Relaxed structures: amorphous Fe58Co27Nb10P5

A learned potential made each cell by melting and quenching, and DFT then relaxed it at 0 K.

A cell of the glass, with its volume free (27 Co, 58 Fe, 10 Nb and 5 P atoms), relaxed in r2SCAN:
100
Lattice="10.7015 0 0 0 10.7015 0 0 0 10.7015" pbc="T T T"
Fe 10.661 0.246 0.002
Nb 2.484 1.805 0.077
Co 5.462 1.656 0.301
Fe 10.279 2.64 0.392
Fe 4.263 10.146 0.384
Co 9.171 7.109 0.502
Fe 8.497 9.443 0.632
P 6.163 8.826 0.704
Fe 6.983 6.514 0.774
Fe 8.836 4.654 0.857
Fe 4.35 3.61 1.044
Co 2.094 9.988 1.339
Co 7.376 2.857 1.491
Fe 1.296 4.011 1.544
Fe 3.072 5.682 1.533
Fe 4.586 7.465 1.486
Fe 6.546 0.261 1.728
Fe 9.022 0.948 1.685
Fe 0.845 6.649 1.71
Fe 0.929 1.436 2.076
Fe 10.658 9.857 2.228
Fe 3.785 0.798 2.464
Nb 5.6 5.213 2.544
Co 9.596 3.052 2.639
Fe 9.548 7.833 2.606
Co 6.826 7.836 2.776
Fe 4.889 9.363 2.835
Fe 8.274 5.843 2.93
Co 5.571 2.394 3.007
Fe 3.164 3.105 3.007
Fe 10.548 5.024 3.296
Nb 2.274 8.331 3.276
Fe 8.179 9.87 3.279
Co 7.724 1.596 3.586
Fe 9.972 0.921 3.884
Nb 2.524 5.433 3.922
Fe 1.786 0.143 4.009
Fe 7.341 3.932 4.022
Co 5.773 0.304 4.199
Co 4.52 7.136 4.165
Co 0.393 7.065 4.284
Nb 1.138 2.7 4.398
Co 10.281 9.395 4.499
Co 3.932 1.62 4.846
Fe 5.027 3.89 4.802
Co 8.538 7.876 4.826
Fe 6.61 6.222 4.887
Fe 6.355 8.84 4.902
Fe 3.737 9.586 5.096
Fe 9.015 5.626 5.227
Nb 9.264 3.069 5.372
Co 8.042 10.686 5.533
Fe 6.615 2.039 5.686
Co 0.65 5.047 5.684
Fe 1.339 9.174 5.93
Fe 2.803 3.809 6
Co 2.557 7.199 5.974
Fe 10.586 0.597 6.168
Fe 4.409 5.661 6.235
Co 10.573 7.281 6.503
Fe 5.011 8.004 6.608
Fe 5.199 10.688 6.73
Nb 2.366 0.869 6.793
Co 9.402 9.258 6.764
Fe 4.651 2.531 6.984
Nb 7.059 4.363 6.988
Fe 7.941 7.003 7.021
Fe 0.525 3.094 7.076
Co 6.993 9.063 7.421
Fe 8.955 1.89 7.524
Fe 9.784 5.302 7.581
Fe 3.077 9.18 7.621
P 7.352 0.476 7.678
Fe 1.814 5.277 7.798
Fe 2.637 2.892 8.234
P 5.952 6.525 8.213
Fe 0.456 9.841 8.218
Co 4.816 4.566 8.284
Fe 3.586 6.774 8.307
Co 1.256 7.599 8.344
Co 6.414 2.233 8.559
Co 0.293 1.473 8.749
Fe 9.499 7.814 8.791
Co 4.205 0.705 8.866
Fe 9.049 3.578 9.129
Fe 4.905 8.715 9.108
Co 8.942 10.161 9.057
Fe 8.066 5.766 9.346
P 4.449 2.87 9.516
P 0.948 3.513 9.498
Fe 7.253 8.018 9.554
Co 2.267 10.161 9.602
Fe 6.445 10.489 9.708
Fe 2.896 4.71 10.049
Nb 0.172 5.786 10.05
Fe 8.117 1.511 10.224
Fe 6.606 3.985 10.255
Fe 4.942 5.946 10.359
Nb 2.707 7.724 10.564
Fe 0.272 8.62 10.633

A cell of the glass, with its volume free (27 Co, 58 Fe, 10 Nb and 5 P atoms), relaxed in r2SCAN:
100
Lattice="10.7384 0 0 0 10.7384 0 0 0 10.7384" pbc="T T T"
Fe 1.096 4.692 0.254
Co 9.185 5.043 0.304
Fe 6.72 1.372 0.395
Fe 5.062 7.575 0.589
Fe 0.132 6.969 0.714
Fe 4.173 1.211 0.761
Co 3.213 3.808 0.775
Fe 7.865 7.654 0.794
Fe 10.501 2.741 1.114
Fe 5.518 3.347 1.132
Fe 6.862 5.417 1.058
Co 2.365 8.126 1.297
Co 9.697 9.068 1.272
P 3.952 9.616 1.386
Nb 1.27 10.463 1.498
Fe 9.063 0.61 1.68
Fe 8.104 3.136 1.746
Nb 6.458 9.835 1.731
Co 2.171 1.914 1.828
Fe 4.761 5.605 2.057
P 10.635 5.172 2.151
Nb 2.423 5.977 2.472
Fe 8.662 6.028 2.603
Fe 6.244 1.676 2.742
Fe 6.59 7.162 2.857
Fe 1.312 3.641 2.971
Fe 4.155 0.388 3.061
Nb 0.285 7.722 3.236
Co 4.452 8.18 3.234
Nb 3.98 3.201 3.298
Fe 6.473 4.327 3.322
Fe 8.41 8.87 3.305
Fe 10.55 1.741 3.378
Fe 2.425 9.199 3.57
Co 10.659 10.178 3.551
Fe 9.315 3.933 3.886
Nb 8.157 0.877 4.046
Fe 2.029 0.989 4.133
Fe 6.06 10.039 4.356
Fe 0.481 5.415 4.485
Fe 4.754 6.123 4.454
Fe 8.999 6.9 4.739
Fe 2.816 4.621 4.987
Co 2.321 6.949 5.048
Fe 5.394 1.721 5.105
Co 7.239 5.594 5.126
Fe 6.555 7.865 5.099
Fe 1.072 3.019 5.292
P 10.106 8.894 5.335
Fe 3.916 10.477 5.345
Fe 7.405 3.225 5.398
Co 8.099 9.516 5.69
Fe 0.092 0.394 5.835
Fe 9.526 2.272 5.792
Co 5.192 4.251 5.761
Fe 4.119 8.146 5.929
Fe 1.678 9.308 5.887
Fe 0.291 7.081 6.279
Co 7.4 0.88 6.5
Nb 9.661 4.77 6.503
Fe 2.409 1.066 6.627
Co 3.543 5.958 6.924
Co 3.397 3.235 6.982
Fe 1.426 5.034 7.017
Fe 5.804 6.657 6.99
Fe 6.012 9.413 7.132
Nb 8.35 7.372 7.251
Co 4.879 0.876 7.405
Fe 6.039 2.769 7.411
Fe 7.205 4.827 7.393
Fe 0.744 2.601 7.565
Co 3.565 9.662 7.608
Fe 10.457 9.024 7.75
Co 8.502 2.838 7.818
Co 2.109 7.727 7.828
Fe 9.804 0.914 8.045
Co 8.265 9.867 8.071
Co 4.977 4.748 8.252
Co 1.306 10.528 8.373
Fe 4.485 7.637 8.735
Co 7.046 1.086 8.818
P 8.832 5.55 8.895
Fe 0.251 6.35 8.854
P 3.335 0.717 9.015
Co 2.505 4.413 9.036
Fe 10.33 3.775 9.264
Co 6.642 8.517 9.39
Fe 4.587 2.665 9.495
Fe 6.757 6.29 9.523
Co 9.217 8.073 9.655
Fe 5.304 10.347 9.69
Nb 7.133 3.663 9.826
Nb 1.536 2.029 10.022
Co 0.812 8.595 9.974
Fe 3.034 9.257 9.963
Co 9.045 1.891 10.21
Fe 2.515 6.602 10.163
Fe 10.381 10.637 10.2
Fe 4.679 5.258 10.421
Fe 8.041 10.154 10.368

A cell of the glass, with its volume free (27 Co, 58 Fe, 10 Nb and 5 P atoms), relaxed in r2SCAN:
100
Lattice="10.7158 0 0 0 10.7158 0 0 0 10.7158" pbc="T T T"
Nb 5.641 5.404 0.033
Fe 7.479 8.835 0.304
Fe 4.121 1.506 0.419
Fe 10.461 3.22 0.443
Fe 1.249 6.96 0.37
Co 0.093 0.982 0.515
Co 5.149 10.118 0.696
Fe 0.705 9.244 0.816
Fe 2.401 0.133 0.915
P 7.206 0.37 0.885
Fe 3.223 8.382 0.885
Fe 9.273 10.08 1.347
Co 3.194 5.677 1.392
Co 5.477 7.725 1.438
Co 8.479 2.222 1.499
Fe 2.099 2.963 1.604
Co 9.677 7.312 1.664
Co 4.543 3.455 1.822
Co 9.029 4.782 1.937
Fe 6.885 3.955 2.002
Co 7.421 6.572 2.185
Co 6.058 1.511 2.343
Fe 0.774 5.016 2.256
Co 6.863 9.7 2.597
Co 0.778 0.806 2.725
Fe 1.132 7.383 2.664
Fe 5.291 5.593 2.787
Fe 10.393 2.79 2.913
Co 2.298 9.57 2.88
Fe 4.603 9.701 2.919
Fe 3.628 7.304 3.143
Nb 3.453 1.261 3.172
Co 10.565 9.438 3.215
Fe 3.141 4.485 3.518
Fe 8.493 8.404 3.547
Nb 8.595 0.627 3.561
Fe 9.6 6.094 3.853
Fe 8.247 3.389 4.008
Fe 5.986 7.867 3.952
Nb 5.497 3.204 4.292
Fe 7.127 5.649 4.433
Co 5.695 0.565 4.564
Fe 1.839 2.719 4.577
P 2.113 8.158 4.605
P 10.628 4.251 4.707
Co 1.608 5.924 4.681
Co 10.599 7.951 4.969
Nb 1.416 10.656 5.131
Nb 4.447 6.067 5.34
Fe 4.04 9.273 5.288
Fe 7.102 9.644 5.421
Co 7.69 1.679 5.647
Fe 9.478 10.01 5.6
Fe 3.774 1.203 5.828
Fe 8.412 7.487 5.829
Nb 10.115 2.056 5.973
Fe 3.711 3.635 6.228
Fe 8.728 4.54 6.263
Fe 6.284 4.055 6.397
Fe 10.584 6.115 6.444
Co 1.152 4.131 6.547
Fe 5.846 7.914 6.517
Fe 1.523 8.202 6.758
P 6.996 6.097 6.947
Co 2.523 6.08 6.99
Fe 5.935 1.783 7.068
Co 1.701 1.878 7.241
Fe 5.298 10.134 7.281
Co 2.757 10.207 7.355
Co 0.315 10.475 7.394
Fe 8.314 0.243 7.613
Fe 10.009 8.368 7.585
Fe 3.792 8.03 7.701
Fe 8.228 2.803 7.981
Co 4.815 5.858 7.998
Fe 2.6 4.183 8.345
Co 9.019 6.116 8.305
P 5.13 3.711 8.406
Nb 7.598 8.475 8.372
Nb 3.872 1.596 8.544
Fe 10.559 4.057 8.53
Fe 10.401 1.7 8.712
Co 7.008 4.837 8.71
Fe 0.852 6.339 8.682
Fe 1.476 8.627 9.173
Fe 6.316 0.024 9.346
Co 1.611 0.214 9.377
Fe 3.805 9.824 9.528
Fe 9.973 10.094 9.495
Fe 3.263 6.524 9.708
Fe 5.393 8.042 9.675
Fe 1.73 2.408 9.927
Fe 8.501 1.176 9.971
Fe 9.828 7.862 10.031
Fe 8.368 3.945 10.302
Nb 6.25 2.539 10.407
Fe 3.751 3.828 10.395
Fe 1.554 4.701 10.495
Fe 7.827 6.533 10.528
Fe 10.074 5.562 10.626
